Relaxed point defects in GeIn2TeSe (P3m1)

Each is one defect in a periodic cell, named by the atoms that it adds and removes. Nearby atoms may have rearranged, and its site needn't be the most stable one. Unless it was free, the lattice is the bulk crystal's, which may come from another functional.

Te in place of one In atom (Ge14In27Se14Te15, charge +1), loosely relaxed in r2SCAN+rVV10:
70
Lattice="8.2542 7.1484 0 10.3178 -3.5742 0 4.1271 0 -20.6952" pbc="T T T"
Ge 14.495 -1.056 -20.517
Ge 10.346 -1.186 -20.287
Ge 8.291 2.375 -20.344
Ge 12.391 2.4 -20.326
Ge 16.545 2.397 -20.327
Ge 20.702 2.397 -20.22
Ge 14.457 5.957 -20.232
Te 14.238 -1.4 -17.823
In 10.256 -1.341 -17.668
In 8.278 2.174 -17.746
In 16.457 2.271 -17.722
In 12.347 2.375 -17.706
In 10.44 5.887 -17.574
In 14.405 5.871 -17.592
Te 16.346 -0.27 -16.354
Te 12.329 -0.038 -16.175
Te 10.219 3.435 -16.187
Te 14.44 3.418 -16.182
Te 18.546 3.398 -16.208
Te 8.267 -0.13 -16.138
Te 12.448 6.761 -15.82
Se 10.322 -1.148 -12.96
Se 8.216 2.423 -12.96
Se 12.358 2.402 -12.958
Se 16.494 2.395 -12.965
Se 6.205 -1.157 -12.908
Se 14.428 -1.154 -12.935
Se 10.299 5.99 -12.936
In 4.117 0.029 -11.726
In 8.269 0.04 -11.723
In 12.372 0.027 -11.713
In 16.487 0.027 -11.712
In 10.291 3.594 -11.747
In 14.432 3.583 -11.745
In 18.545 3.603 -11.745
In 10.306 3.61 -8.952
In 14.432 3.606 -8.952
In 18.551 3.622 -8.952
In 4.116 0.043 -8.939
In 8.261 0.045 -8.933
In 12.373 0.041 -8.923
In 6.178 3.616 -8.923
Se 10.298 6.004 -7.752
Se 6.186 -1.151 -7.749
Se 10.313 -1.151 -7.718
Se 14.436 -1.149 -7.718
Se 8.248 2.432 -7.725
Se 12.368 2.435 -7.728
Se 16.493 2.437 -7.728
Te 4.146 0.02 -4.491
Te 8.279 0.008 -4.52
Te 12.444 0.026 -4.46
Te 6.226 3.597 -4.484
Te 18.578 3.593 -4.506
Te 10.35 3.654 -4.55
Te 14.461 3.603 -4.446
In 10.337 1.26 -3.121
In 8.295 -2.358 -3.011
In 2.065 1.19 -3.037
In 6.222 1.194 -3.044
In 14.509 1.214 -2.984
In 8.294 4.784 -3.021
In 12.383 4.792 -2.998
Ge 10.352 1.348 -0.511
Ge 8.291 -2.356 -0.38
Ge 2.114 1.197 -0.41
Ge 6.236 1.207 -0.426
Ge 14.516 1.242 -0.361
Ge 8.295 4.813 -0.395
Ge 12.408 4.819 -0.373

Te in place of one In atom (Ge14In27Se14Te15, charge -1), relaxed in r2SCAN+rVV10:
70
Lattice="8.2542 7.1484 0 10.3178 -3.5742 0 4.1271 0 -20.6952" pbc="T T T"
Ge 10.31 -1.207 -20.301
Ge 14.44 -1.212 -20.281
Ge 8.249 2.362 -20.288
Ge 12.376 2.363 -20.292
Ge 16.503 2.368 -20.285
Ge 20.629 2.364 -20.265
Ge 14.441 5.937 -20.28
In 10.308 -1.206 -17.687
In 14.449 -1.205 -17.657
In 8.259 2.368 -17.668
In 12.368 2.365 -17.675
In 16.504 2.378 -17.665
In 14.436 5.944 -17.656
In 20.639 2.374 -17.636
Te 4.136 -0.01 -16.155
Te 8.252 -0.021 -16.194
Te 12.367 -0.021 -16.207
Te 16.516 -0.016 -16.195
Te 10.317 3.543 -16.188
Te 14.433 3.547 -16.195
Te 18.557 3.571 -16.198
Se 10.023 5.846 -13.209
Se 10.365 -1.179 -12.989
Se 14.306 -0.724 -13.018
Se 8.199 2.27 -12.956
Se 16.501 2.355 -12.919
Se 12.258 2.462 -12.931
Se 14.683 5.648 -12.873
In 18.616 3.555 -11.834
In 10.186 3.702 -11.832
In 8.321 -0.07 -11.714
In 16.514 -0.048 -11.747
In 12.252 0.117 -11.69
Te 4.759 0.376 -11.749
In 14.422 3.34 -11.666
In 4.198 0.032 -8.986
In 6.198 3.582 -8.967
In 10.277 3.583 -9.039
In 18.569 3.598 -9.038
In 8.272 -0.012 -8.938
In 12.322 0.02 -8.915
In 14.422 3.504 -8.899
Se 14.428 -1.16 -7.752
Se 10.351 5.996 -7.837
Se 6.204 -1.219 -7.74
Se 10.308 -1.219 -7.691
Se 8.249 2.386 -7.732
Se 12.301 2.407 -7.703
Se 16.547 2.391 -7.724
Te 4.124 0.006 -4.499
Te 8.253 0.005 -4.482
Te 12.382 0.004 -4.482
Te 6.188 3.583 -4.487
Te 10.306 3.579 -4.49
Te 14.441 3.576 -4.484
Te 18.575 3.574 -4.489
In 8.256 -2.388 -3.011
In 2.063 1.188 -3.009
In 6.184 1.192 -3.017
In 10.319 1.193 -3.007
In 14.445 1.189 -3.002
In 8.249 4.766 -3
In 12.371 4.767 -3.018
Ge 8.26 -2.379 -0.388
Ge 2.067 1.196 -0.389
Ge 6.195 1.202 -0.4
Ge 10.324 1.198 -0.387
Ge 14.451 1.201 -0.382
Ge 8.256 4.777 -0.379
Ge 12.385 4.774 -0.397

Te in place of one In atom (Ge14In27Se14Te15, charge -3), loosely relaxed in r2SCAN+rVV10:
70
Lattice="8.2542 7.1484 0 10.3178 -3.5742 0 4.1271 0 -20.6952" pbc="T T T"
Ge 10.31 -1.21 -20.33
Ge 14.452 -1.23 -20.314
Ge 8.257 2.348 -20.324
Ge 12.375 2.359 -20.329
Ge 16.524 2.363 -20.318
Ge 20.634 2.355 -20.322
Ge 14.458 5.931 -20.32
In 10.309 -1.215 -17.713
In 14.457 -1.215 -17.696
In 8.264 2.341 -17.706
In 20.618 2.344 -17.698
In 12.372 2.351 -17.715
In 16.527 2.357 -17.703
In 14.485 5.912 -17.693
Te 4.139 -0.051 -16.253
Te 8.274 -0.027 -16.196
Te 12.376 -0.036 -16.229
Te 16.528 -0.033 -16.22
Te 10.32 3.526 -16.214
Te 14.444 3.511 -16.228
Te 18.569 3.557 -16.209
Se 10.159 5.86 -13.189
Se 14.567 5.851 -13.211
Se 14.401 -1.124 -13.113
Se 10.306 -1.229 -12.803
Se 8.194 2.317 -12.832
Se 16.516 2.336 -12.828
Se 12.342 2.391 -12.826
In 4.107 -0.09 -12.233
In 10.254 3.635 -11.666
In 14.444 3.638 -11.659
In 8.129 -0.102 -11.625
In 16.405 -0.093 -11.624
In 12.417 -0.047 -11.643
In 18.642 3.488 -11.613
Te 4.276 -0.434 -9.654
In 12.529 -0.016 -8.851
In 14.365 3.849 -8.874
In 10.33 3.864 -8.886
In 8.083 -0.098 -8.823
In 6.06 3.485 -8.824
In 18.679 3.503 -8.796
Se 16.454 2.388 -7.867
Se 10.38 -1.154 -7.823
Se 8.247 2.355 -7.841
Se 12.324 2.48 -7.826
Se 14.419 -0.929 -7.384
Se 6.636 -1.43 -7.159
Se 9.949 5.796 -7.22
Te 4.144 -0.002 -4.584
Te 8.3 0.041 -4.49
Te 12.366 0.007 -4.514
Te 10.326 3.549 -4.501
Te 6.213 3.591 -4.538
Te 14.466 3.55 -4.526
Te 18.559 3.585 -4.52
In 8.264 -2.363 -3.055
In 2.087 1.174 -3.08
In 6.181 1.193 -3.083
In 14.453 1.179 -3.061
In 8.262 4.761 -3.056
In 12.403 4.768 -3.084
In 10.348 1.194 -2.99
Ge 6.196 1.194 -0.456
Ge 12.394 4.767 -0.456
Ge 8.257 -2.378 -0.429
Ge 2.08 1.186 -0.449
Ge 10.336 1.188 -0.39
Ge 14.459 1.18 -0.438
Ge 8.271 4.774 -0.432

Te in place of one In atom (Ge14In27Se14Te15, charge -2, atomic moments summing to 0.6 μB), loosely relaxed in r2SCAN+rVV10:
70
Lattice="8.2542 7.1484 0 10.3178 -3.5742 0 4.1271 0 -20.6952" pbc="T T T"
Ge 10.319 -1.218 -20.334
Ge 14.451 -1.229 -20.325
Ge 8.259 2.346 -20.33
Ge 12.379 2.355 -20.327
Ge 16.524 2.356 -20.322
Ge 20.638 2.351 -20.325
Ge 14.456 5.927 -20.322
In 10.327 -1.219 -17.716
In 14.458 -1.215 -17.706
In 8.268 2.347 -17.711
In 20.631 2.35 -17.702
In 12.384 2.352 -17.711
In 16.529 2.355 -17.704
In 14.479 5.917 -17.698
Te 4.144 -0.042 -16.245
Te 8.28 -0.03 -16.215
Te 12.386 -0.036 -16.227
Te 16.526 -0.036 -16.226
Te 10.327 3.53 -16.221
Te 14.454 3.521 -16.227
Te 18.574 3.552 -16.216
Se 6.266 -1.255 -13.107
Se 10.169 5.888 -13.127
Se 14.402 -1.134 -13.034
Se 10.305 -1.192 -12.85
Se 8.197 2.344 -12.873
Se 16.492 2.344 -12.863
Se 12.345 2.405 -12.844
In 4.075 -0.067 -12.092
In 8.178 -0.052 -11.652
In 18.586 3.531 -11.67
In 10.252 3.62 -11.682
In 14.44 3.617 -11.661
In 16.437 -0.063 -11.631
In 12.392 -0.014 -11.642
Te 4.229 -0.567 -9.452
In 12.504 0.014 -8.851
In 18.585 3.556 -8.869
In 10.259 3.728 -8.901
In 14.415 3.732 -8.869
In 8.189 -0.077 -8.849
In 6.063 3.492 -8.833
Se 10.386 -1.155 -7.775
Se 8.22 2.349 -7.768
Se 16.493 2.361 -7.793
Se 12.317 2.482 -7.791
Se 10.086 5.91 -7.482
Se 14.405 -0.942 -7.44
Se 6.596 -1.391 -7.298
Te 4.143 -0.005 -4.555
Te 8.294 0.022 -4.501
Te 12.367 0.001 -4.513
Te 14.451 3.548 -4.519
Te 6.212 3.582 -4.528
Te 10.323 3.556 -4.503
Te 18.565 3.576 -4.516
In 8.256 -2.381 -3.06
In 2.079 1.175 -3.069
In 6.195 1.187 -3.072
In 14.451 1.168 -3.057
In 12.393 4.763 -3.065
In 10.34 1.185 -3.007
In 8.26 4.756 -3.047
Ge 8.264 -2.387 -0.436
Ge 2.08 1.184 -0.444
Ge 6.203 1.188 -0.45
Ge 10.336 1.19 -0.401
Ge 14.461 1.179 -0.436
Ge 8.273 4.767 -0.428
Ge 12.396 4.763 -0.442

Te in place of one Ge atom (Ge13In28Se14Te15, charge -2), relaxed in r2SCAN+rVV10:
70
Lattice="8.2542 7.1484 0 10.3178 -3.5742 0 4.1271 0 -20.6952" pbc="T T T"
Ge 16.607 2.22 -20.39
Ge 14.463 -1.272 -20.342
Te 10.508 1.142 -20.258
Ge 20.732 2.28 -20.327
Ge 14.495 5.885 -20.344
Ge 10.318 -1.554 -20.184
Ge 8.15 2.405 -20.218
Ge 13.574 2.995 -19.876
In 14.437 -1.317 -17.717
In 12.309 2.19 -17.703
In 16.433 2.29 -17.726
In 14.424 5.689 -17.709
In 10.306 5.785 -17.7
In 10.29 -1.438 -17.574
In 8.175 2.295 -17.601
Te 4.128 -0.152 -16.261
Te 8.199 -0.161 -16.217
Te 12.364 -0.192 -16.176
Te 16.414 -0.093 -16.159
Te 10.305 3.424 -16.158
Te 18.555 3.303 -16.142
Te 14.46 3.42 -16.05
Se 6.159 -1.101 -12.932
Se 10.284 -1.097 -12.942
Se 14.426 -1.113 -12.903
Se 8.219 2.463 -12.916
Se 12.355 2.461 -12.919
Se 16.485 2.458 -12.893
Se 10.301 6.045 -12.917
In 4.109 0.073 -11.693
In 8.225 0.072 -11.707
In 12.349 0.071 -11.717
In 16.488 0.077 -11.685
In 10.29 3.652 -11.714
In 14.416 3.664 -11.716
In 18.557 3.668 -11.707
In 4.106 0.073 -8.898
In 8.234 0.078 -8.909
In 12.348 0.075 -8.923
In 6.172 3.656 -8.895
In 10.296 3.667 -8.921
In 14.422 3.673 -8.923
In 18.555 3.662 -8.914
Se 6.173 -1.101 -7.69
Se 10.29 -1.099 -7.695
Se 14.413 -1.104 -7.713
Se 8.243 2.469 -7.71
Se 12.359 2.469 -7.727
Se 16.48 2.48 -7.722
Se 10.29 6.044 -7.695
Te 6.212 3.626 -4.746
Te 4.068 -0.012 -4.644
Te 12.367 0.022 -4.512
Te 10.335 3.579 -4.483
Te 14.45 3.597 -4.524
Te 18.524 3.665 -4.532
Te 8.017 0.142 -4.279
In 2.091 1.176 -3.075
In 14.541 1.156 -3.124
In 8.185 4.785 -3.145
In 12.407 4.832 -3.07
In 8.219 -2.321 -3.024
In 10.27 1.171 -3.029
In 5.817 1.461 -2.728
Ge 14.591 1.124 -0.49
Ge 8.31 4.739 -0.513
Ge 8.302 -2.495 -0.412
Ge 2.071 1.137 -0.438
Ge 10.376 1.094 -0.426
Ge 12.379 4.642 -0.449

Te in place of one Ge atom (Ge13In28Se14Te15, charge -4), loosely relaxed in r2SCAN+rVV10:
70
Lattice="8.2542 7.1484 0 10.3178 -3.5742 0 4.1271 0 -20.6952" pbc="T T T"
Ge 16.455 2.338 -20.587
Ge 12.44 2.374 -20.558
Ge 20.704 2.552 -20.566
Ge 10.503 -1.206 -20.523
Ge 8.119 2.351 -20.46
Ge 14.468 6.018 -20.443
Te 14.38 -0.557 -18.902
In 10.47 -1.231 -17.853
In 12.631 1.942 -17.924
In 16.417 2.018 -17.939
In 10.425 5.906 -17.933
In 8.206 2.337 -17.813
In 14.426 5.817 -17.807
Te 10.479 3.417 -16.564
Te 18.574 3.435 -16.523
Te 8.258 -0.108 -16.387
Te 14.516 3.391 -16.347
In 14.515 -1.258 -16.245
Te 12.388 6.71 -15.99
Te 12.06 0.015 -15.763
Te 16.925 0.088 -15.812
Se 6.177 -1.2 -12.9
Se 10.222 -1.228 -12.883
Se 14.418 -1.197 -12.877
Se 8.24 2.326 -12.862
Se 12.338 2.415 -12.939
Se 16.457 2.392 -12.902
Se 10.223 5.975 -12.917
In 4.082 -0.051 -11.717
In 12.302 0.016 -11.737
In 16.509 0.006 -11.701
In 10.293 3.588 -11.704
In 14.395 3.566 -11.674
In 8.213 -0.039 -11.617
In 18.498 3.56 -11.645
In 4.093 -0.003 -8.921
In 12.338 0.049 -8.93
In 6.161 3.602 -8.908
In 10.294 3.599 -8.915
In 14.422 3.61 -8.882
In 18.524 3.601 -8.859
In 8.21 0.006 -8.839
Se 14.402 -1.177 -7.751
Se 6.131 -1.164 -7.655
Se 10.295 -1.154 -7.676
Se 8.222 2.422 -7.702
Se 12.344 2.42 -7.694
Se 16.464 2.392 -7.671
Se 10.278 5.983 -7.706
Te 10.36 3.718 -4.701
Te 4.14 0.046 -4.596
Te 8.23 0.032 -4.617
Te 12.434 -0.01 -4.594
Te 6.234 3.617 -4.565
Te 14.409 3.584 -4.594
Te 18.566 3.651 -4.596
In 10.339 1.309 -3.25
In 6.191 1.219 -3.083
In 14.465 1.205 -3.075
In 8.319 4.84 -3.115
In 12.393 4.816 -3.061
In 8.211 -2.367 -3.03
In 2.073 1.197 -2.974
Ge 10.297 1.017 -0.651
Ge 6.155 1.246 -0.451
Ge 8.296 4.801 -0.481
Ge 8.744 -2.065 -0.441
Ge 14.506 1.212 -0.444
Ge 12.448 4.802 -0.408
Ge 1.689 1.344 -0.328

Te in place of one Ge atom (Ge13In28Se14Te15, charge +1, atomic moments summing to 0.5 μB), relaxed in r2SCAN+rVV10:
70
Lattice="8.2542 7.1484 0 10.3178 -3.5742 0 4.1271 0 -20.6952" pbc="T T T"
Ge 20.677 2.314 -20.255
Ge 14.469 5.959 -20.256
Ge 10.35 -1.523 -20.205
Ge 14.423 -1.238 -20.245
Ge 16.492 2.376 -20.25
Ge 8.03 2.548 -20.204
Ge 12.651 2.48 -20.184
In 10.325 -1.279 -17.595
In 14.453 -1.23 -17.628
In 12.395 2.347 -17.574
In 8.235 2.387 -17.593
In 16.513 2.352 -17.625
In 20.644 2.366 -17.633
In 14.435 5.919 -17.635
Te 12.379 -0.055 -16.157
Te 4.133 -0.039 -16.15
Te 8.26 -0.033 -16.191
Te 10.323 3.546 -16.156
Te 16.479 -0.026 -16.127
Te 14.465 3.548 -16.134
Te 18.575 3.492 -16.114
Se 6.177 -1.159 -12.928
Se 10.303 -1.162 -12.924
Se 14.429 -1.162 -12.924
Se 8.24 2.411 -12.926
Se 12.365 2.412 -12.926
Se 16.495 2.411 -12.913
Se 10.304 5.985 -12.923
In 4.115 0.023 -11.715
In 8.241 0.023 -11.713
In 12.367 0.023 -11.714
In 16.494 0.02 -11.709
In 10.303 3.597 -11.715
In 14.427 3.602 -11.715
In 18.562 3.599 -11.708
In 4.113 0.023 -8.925
In 8.239 0.023 -8.921
In 12.37 0.03 -8.923
In 6.173 3.6 -8.919
In 10.303 3.596 -8.924
In 14.426 3.603 -8.924
In 18.558 3.598 -8.919
Se 6.176 -1.16 -7.706
Se 10.307 -1.161 -7.713
Se 14.429 -1.163 -7.709
Se 8.237 2.413 -7.71
Se 12.367 2.415 -7.707
Se 16.488 2.418 -7.712
Se 10.304 5.985 -7.712
Te 4.081 -0.025 -4.507
Te 8.335 -0.046 -4.526
Te 12.411 -0.003 -4.499
Te 10.326 3.563 -4.499
Te 14.444 3.583 -4.5
Te 18.586 3.581 -4.496
Te 6.209 3.669 -4.542
In 6.222 1.212 -3.285
In 8.257 -2.422 -3.016
In 2.051 1.207 -3.005
In 10.351 1.187 -3.019
In 14.445 1.199 -3.011
In 12.386 4.742 -3.011
In 8.293 4.77 -3.021
Ge 8.322 -2.47 -0.402
Ge 10.379 1.132 -0.4
Ge 2.015 1.197 -0.39
Te 6.195 1.194 -0.369
Ge 14.443 1.286 -0.392
Ge 12.339 4.732 -0.396
Ge 8.302 4.786 -0.404

Te in place of one Ge atom (Ge13In28Se14Te15, charge -1, atomic moments summing to 0.5 μB), relaxed in r2SCAN+rVV10:
70
Lattice="8.2542 7.1484 0 10.3178 -3.5742 0 4.1271 0 -20.6952" pbc="T T T"
Ge 14.423 -1.249 -20.3
Ge 16.559 2.236 -20.319
Ge 20.699 2.316 -20.282
Ge 8.123 2.428 -20.253
Ge 14.467 5.925 -20.305
Ge 10.29 -1.519 -20.232
Ge 13.532 3.02 -19.854
In 14.421 -1.328 -17.679
In 16.428 2.293 -17.672
In 14.419 5.706 -17.677
In 10.315 5.806 -17.659
In 10.309 -1.37 -17.616
In 12.358 2.235 -17.635
In 8.237 2.274 -17.635
Te 8.217 -0.15 -16.222
Te 12.361 -0.169 -16.156
Te 4.132 -0.147 -16.207
Te 16.464 -0.124 -16.195
Te 18.552 3.378 -16.171
Te 10.299 3.435 -16.141
Te 14.454 3.43 -16.02
Se 6.156 -1.122 -12.937
Se 10.275 -1.118 -12.942
Se 14.417 -1.125 -12.926
Se 8.213 2.449 -12.925
Se 16.479 2.44 -12.906
Se 12.34 2.45 -12.92
Se 10.285 6.027 -12.924
In 4.099 0.06 -11.717
In 8.218 0.058 -11.713
In 12.342 0.054 -11.725
In 16.477 0.057 -11.703
In 10.277 3.639 -11.715
In 14.409 3.641 -11.722
In 18.543 3.648 -11.707
In 4.106 0.069 -8.923
In 8.228 0.079 -8.915
In 12.353 0.067 -8.929
In 6.162 3.647 -8.913
In 10.293 3.657 -8.921
In 14.419 3.662 -8.928
In 18.55 3.651 -8.907
Se 6.164 -1.108 -7.698
Se 10.288 -1.102 -7.7
Se 14.416 -1.119 -7.711
Se 8.229 2.471 -7.709
Se 12.357 2.46 -7.727
Se 16.47 2.462 -7.712
Se 10.301 6.039 -7.697
Te 6.208 3.627 -4.591
Te 4.085 -0.004 -4.51
Te 12.401 0.034 -4.522
Te 10.326 3.583 -4.495
Te 14.441 3.602 -4.503
Te 18.559 3.636 -4.545
Te 8.207 0.041 -4.437
In 8.25 4.812 -3.075
In 8.251 -2.376 -3.02
In 2.04 1.23 -3.026
In 10.332 1.191 -3.007
In 14.485 1.198 -3.045
In 6.101 1.274 -3.014
In 12.382 4.769 -3.009
Ge 8.282 4.794 -0.463
Ge 8.284 -2.472 -0.405
Ge 10.346 1.111 -0.4
Ge 2.021 1.178 -0.406
Ge 14.545 1.175 -0.425
Ge 12.328 4.635 -0.398
Te 6.297 1.143 -0.078

Te in place of one Ge atom (Ge13In28Se14Te15, charge -3, atomic moments summing to 0.5 μB), loosely relaxed in r2SCAN+rVV10:
70
Lattice="8.2542 7.1484 0 10.3178 -3.5742 0 4.1271 0 -20.6952" pbc="T T T"
Ge 10.489 -1.182 -20.48
Ge 16.6 2.441 -20.472
Ge 12.38 2.547 -20.465
Ge 20.656 2.535 -20.508
Ge 8.174 2.327 -20.44
Ge 14.494 5.998 -20.423
Te 14.204 -0.322 -19.195
In 12.649 2.036 -17.866
In 10.401 5.871 -17.888
In 10.485 -1.251 -17.822
In 16.497 2.125 -17.844
In 8.309 2.306 -17.807
In 14.499 5.774 -17.801
In 14.568 -1.285 -16.569
Te 10.5 3.42 -16.465
Te 8.298 -0.119 -16.358
Te 18.63 3.456 -16.41
Te 14.551 3.402 -16.265
Te 12.434 6.738 -16.078
Te 16.908 0.035 -15.917
Te 12.175 -0.034 -15.833
Se 12.343 2.407 -12.955
Se 6.173 -1.2 -12.917
Se 10.234 -1.226 -12.912
Se 14.43 -1.199 -12.906
Se 8.242 2.336 -12.884
Se 16.472 2.386 -12.912
Se 10.254 5.964 -12.937
In 12.318 0.004 -11.761
In 4.09 -0.037 -11.724
In 8.218 -0.036 -11.654
In 16.506 -0.002 -11.71
In 10.297 3.581 -11.715
In 14.402 3.561 -11.697
In 18.526 3.558 -11.675
In 12.347 0.037 -8.956
In 4.086 0.001 -8.926
In 8.216 0.013 -8.873
In 6.155 3.593 -8.917
In 10.292 3.597 -8.924
In 14.416 3.602 -8.9
In 18.541 3.593 -8.882
Se 6.137 -1.16 -7.682
Se 10.298 -1.155 -7.705
Se 14.401 -1.179 -7.743
Se 8.22 2.42 -7.711
Se 12.338 2.404 -7.712
Se 16.473 2.393 -7.696
Se 10.286 5.973 -7.695
Te 14.337 3.522 -4.685
Te 8.179 -0.024 -4.589
Te 6.19 3.585 -4.572
Te 10.311 3.582 -4.555
Te 18.547 3.636 -4.599
Te 12.381 -0.076 -4.524
Te 4.059 0.023 -4.506
In 10.274 1.123 -3.154
In 8.113 -2.472 -3.078
In 6.159 1.202 -3.066
In 14.432 1.199 -3.086
In 8.253 4.834 -3.126
In 12.4 4.758 -3.065
In 1.982 1.156 -2.876
Ge 10.348 1.433 -0.556
Ge 8.596 -2.167 -0.494
Ge 14.52 1.176 -0.456
Ge 8.268 4.904 -0.511
Ge 6.209 1.264 -0.442
Ge 12.481 4.85 -0.433
Ge 1.75 1.324 -0.214

Se in place of one In atom (Ge14In27Se15Te14, charge +1), relaxed in r2SCAN+rVV10:
70
Lattice="8.2542 7.1484 0 10.3178 -3.5742 0 4.1271 0 -20.6952" pbc="T T T"
Ge 14.439 -1.043 -20.432
Ge 10.299 -1.175 -20.314
Ge 8.262 2.403 -20.323
Ge 12.354 2.432 -20.321
Ge 16.514 2.42 -20.309
Ge 20.662 2.409 -20.22
Ge 14.431 5.981 -20.222
Se 14.41 -1.208 -17.85
In 10.275 -1.355 -17.709
In 8.291 2.237 -17.724
In 16.457 2.322 -17.697
In 12.352 2.406 -17.707
In 14.427 5.944 -17.582
In 10.436 5.954 -17.582
Te 12.475 -0.117 -16.351
Te 16.378 -0.21 -16.337
Te 18.544 3.437 -16.182
Te 10.25 3.499 -16.176
Te 14.425 3.485 -16.179
Te 8.343 -0.089 -16.145
Te 4.186 -0.207 -15.913
Se 10.334 -1.163 -12.977
Se 8.218 2.412 -12.971
Se 12.364 2.38 -12.972
Se 16.501 2.376 -12.973
Se 10.309 5.974 -12.953
Se 6.199 -1.17 -12.941
Se 14.433 -1.165 -12.939
In 8.269 0.019 -11.751
In 10.301 3.579 -11.761
In 14.436 3.571 -11.765
In 18.557 3.589 -11.76
In 4.124 0.016 -11.738
In 12.377 0.011 -11.717
In 16.49 0.011 -11.712
In 8.258 0.027 -8.956
In 10.308 3.593 -8.963
In 14.438 3.592 -8.968
In 18.554 3.602 -8.964
In 4.119 0.022 -8.949
In 12.375 0.023 -8.929
In 6.182 3.597 -8.923
Se 6.189 -1.169 -7.755
Se 10.3 5.985 -7.757
Se 10.308 -1.168 -7.732
Se 14.438 -1.17 -7.722
Se 8.254 2.408 -7.733
Se 12.374 2.421 -7.74
Se 16.497 2.421 -7.736
Te 4.102 0.043 -4.47
Te 8.255 0.023 -4.498
Te 12.41 0.04 -4.456
Te 6.198 3.615 -4.479
Te 10.317 3.644 -4.542
Te 18.565 3.614 -4.5
Te 14.45 3.626 -4.435
In 10.315 1.262 -3.083
In 8.286 -2.343 -2.993
In 2.029 1.223 -2.999
In 6.191 1.214 -3.035
In 14.474 1.229 -2.983
In 8.271 4.803 -3.019
In 12.35 4.8 -3.01
Ge 10.317 1.355 -0.469
Ge 8.257 -2.341 -0.354
Ge 2.069 1.233 -0.363
Ge 6.199 1.23 -0.417
Ge 14.477 1.26 -0.362
Ge 8.265 4.841 -0.393
Ge 12.362 4.832 -0.39

Se in place of one In atom (Ge14In27Se15Te14, charge -1), loosely relaxed in r2SCAN+rVV10:
70
Lattice="8.2542 7.1484 0 10.3178 -3.5742 0 4.1271 0 -20.6952" pbc="T T T"
Ge 14.272 -1.132 -20.62
Ge 10.233 -1.208 -20.348
Ge 12.332 2.386 -20.337
Ge 16.432 2.335 -20.216
Ge 8.135 2.391 -20.201
Ge 20.594 2.372 -20.196
Ge 14.359 5.983 -20.193
Se 14.759 -0.834 -18.3
In 10.43 -1.354 -17.764
In 12.466 2.296 -17.726
In 16.465 2.108 -17.565
In 8.145 2.397 -17.544
In 10.508 5.963 -17.54
In 14.414 6.027 -17.538
Te 12.851 -0.302 -16.636
Te 10.404 3.441 -16.257
Te 8.463 -0.083 -16.231
Te 14.461 3.531 -16.224
Te 18.591 3.483 -16.231
Te 4.19 -0.047 -15.957
Te 16.722 -0.001 -15.761
Se 6.224 -1.16 -12.952
Se 10.353 -1.167 -12.96
Se 12.396 2.388 -12.961
Se 10.312 5.962 -12.965
Se 14.43 -1.152 -12.929
Se 8.286 2.366 -12.904
Se 16.512 2.425 -12.942
In 4.131 0.007 -11.784
In 16.523 0.021 -11.764
In 8.293 -0.015 -11.709
In 12.384 0.027 -11.709
In 10.345 3.583 -11.744
In 14.45 3.605 -11.748
In 18.591 3.592 -11.75
In 4.128 0.025 -8.985
In 6.186 3.608 -8.968
In 10.316 3.603 -8.953
In 14.428 3.605 -8.954
In 18.561 3.61 -8.954
In 8.252 0.013 -8.92
In 12.372 0.029 -8.921
Se 10.318 6.002 -7.758
Se 6.169 -1.16 -7.728
Se 10.316 -1.166 -7.703
Se 14.452 -1.169 -7.748
Se 8.244 2.422 -7.744
Se 12.371 2.42 -7.724
Se 16.496 2.418 -7.742
Te 10.261 3.693 -4.583
Te 4.094 0.016 -4.459
Te 8.178 0.042 -4.467
Te 12.38 0.026 -4.503
Te 14.331 3.581 -4.476
Te 18.525 3.605 -4.518
Te 6.151 3.618 -4.442
In 8.179 -2.392 -3.072
In 10.3 1.305 -3.144
In 2.011 1.214 -3.018
In 6.12 1.233 -2.956
In 8.232 4.812 -2.986
In 12.286 4.778 -2.953
In 14.405 1.213 -2.944
Ge 8.123 -2.433 -0.469
Ge 10.27 1.299 -0.549
Ge 1.99 1.218 -0.399
Ge 8.206 4.815 -0.36
Ge 6.099 1.234 -0.338
Ge 14.399 1.219 -0.317
Ge 12.276 4.764 -0.318

Se in place of one In atom (Ge14In27Se15Te14, charge -3), relaxed in r2SCAN+rVV10:
70
Lattice="8.2542 7.1484 0 10.3178 -3.5742 0 4.1271 0 -20.6952" pbc="T T T"
Ge 10.305 -1.198 -20.329
Ge 14.45 -1.22 -20.324
Ge 8.253 2.359 -20.328
Ge 12.375 2.368 -20.34
Ge 16.526 2.37 -20.325
Ge 20.639 2.364 -20.333
Ge 14.453 5.94 -20.336
In 10.318 -1.201 -17.712
In 14.462 -1.209 -17.704
In 8.262 2.359 -17.707
In 12.384 2.365 -17.722
In 16.537 2.368 -17.707
In 20.637 2.365 -17.709
In 14.481 5.933 -17.708
Te 4.147 -0.034 -16.239
Te 8.275 -0.018 -16.205
Te 12.39 -0.023 -16.225
Te 16.521 -0.019 -16.214
Te 10.326 3.543 -16.225
Te 14.457 3.534 -16.235
Te 18.581 3.566 -16.215
Se 6.298 -1.27 -13.137
Se 10.17 5.872 -13.142
Se 14.411 -1.27 -12.889
Se 8.18 2.285 -12.885
Se 12.358 2.374 -12.88
Se 10.288 -1.226 -12.775
Se 16.544 2.311 -12.847
In 4.105 -0.243 -12.039
In 10.224 3.566 -11.701
In 14.481 3.58 -11.685
In 8.151 -0.08 -11.572
In 16.471 -0.091 -11.565
In 12.385 -0.017 -11.611
In 18.635 3.488 -11.569
Se 12.32 6.246 -9.642
In 10.417 4.037 -8.958
In 14.224 4.086 -8.955
In 8.157 0.023 -8.75
In 12.539 0.096 -8.83
In 6.124 3.599 -8.764
In 18.598 3.554 -8.74
Se 16.35 2.494 -7.866
Se 10.405 -1.084 -7.785
Se 8.319 2.474 -7.805
Se 12.33 2.576 -7.817
Se 14.439 -1.088 -7.593
Se 6.626 -1.303 -7.171
Se 9.865 5.845 -7.177
Te 4.134 0.003 -4.598
Te 6.197 3.589 -4.556
Te 12.375 0.015 -4.528
Te 8.295 0.051 -4.484
Te 10.33 3.555 -4.522
Te 14.464 3.569 -4.544
Te 18.54 3.603 -4.519
In 8.251 -2.353 -3.051
In 2.083 1.179 -3.092
In 6.163 1.195 -3.089
In 14.454 1.197 -3.073
In 8.257 4.761 -3.085
In 12.4 4.773 -3.094
In 10.352 1.204 -3.005
Ge 2.077 1.196 -0.461
Ge 6.192 1.202 -0.461
Ge 8.27 4.779 -0.456
Ge 12.393 4.777 -0.463
Ge 8.25 -2.366 -0.43
Ge 10.338 1.198 -0.403
Ge 14.461 1.191 -0.447
